Relaxed point defects in SiMnCoNi (F-43m)

Each is one defect in a periodic cell, named by the atoms that it adds and removes. Nearby atoms may have rearranged, and its site needn't be the most stable one. Unless it was free, the lattice is the bulk crystal's, which may come from another functional.

One Co vacancy (Co15Mn16Ni16Si16, net moment 90.7 μB), relaxed in r2SCAN:
63
Lattice="-5.6721 5.6721 -5.6721 5.6721 5.6721 -5.6721 5.6721 -5.6721 -5.6721" pbc="T T T"
Co 4.272 4.272 -15.591
Mn 2.848 2.848 -14.184
Ni 4.292 4.292 -12.8
Co 4.236 1.411 -12.744
Co 1.411 4.236 -12.744
Mn 5.676 2.848 -11.356
Si 2.858 2.858 -11.366
Mn 2.848 5.676 -11.356
Si 5.677 0.001 -11.344
Si 8.504 2.835 -11.344
Si 0.001 5.677 -11.344
Si 2.835 8.504 -11.344
Mn 2.715 0.122 -11.223
Mn 0.122 2.715 -11.223
Co 4.236 -1.4 -9.933
Ni 4.306 1.418 -9.926
Co 7.09 1.418 -9.926
Ni 9.874 1.418 -9.926
Co -1.4 4.236 -9.933
Co 4.236 4.236 -9.919
Ni 1.418 4.306 -9.926
Co 1.418 7.09 -9.926
Ni 1.418 9.874 -9.926
Mn 0.122 0.122 -8.63
Mn 2.715 2.715 -8.63
Mn 2.848 -2.84 -8.497
Si 2.858 -0.022 -8.486
Mn 5.676 -0.012 -8.497
Si 8.504 0.001 -8.509
Mn -2.84 2.848 -8.497
Si 5.677 2.835 -8.509
Si -0.022 2.858 -8.486
Mn -0.012 5.676 -8.497
Si 2.835 5.677 -8.509
Mn 5.661 5.661 -8.512
Si 0.001 8.504 -8.509
Co 4.272 -4.247 -7.072
Ni 4.292 -1.455 -7.053
Co 1.411 -1.4 -7.108
Co -1.4 1.411 -7.108
Co 4.236 1.425 -7.108
Ni 7.09 1.418 -7.09
Co 1.425 4.236 -7.108
Ni 4.217 4.217 -7.128
Co -4.247 4.272 -7.072
Ni -1.455 4.292 -7.053
Ni 1.418 7.09 -7.09
Ni 1.418 1.418 -7.038
Si 0.001 0.001 -5.668
Mn 2.848 -0.012 -5.668
Mn -0.012 2.848 -5.668
Si 2.835 2.835 -5.668
Mn 5.661 2.832 -5.684
Mn 2.832 5.661 -5.684
Si 5.65 5.65 -5.694
Ni 1.418 -1.418 -4.254
Ni -1.418 1.418 -4.254
Co 1.418 1.418 -4.254
Ni 4.254 1.418 -4.254
Ni 1.418 4.254 -4.254
Si 2.835 0.001 -2.84
Si 0.001 2.835 -2.84
Ni 1.418 1.418 -1.47
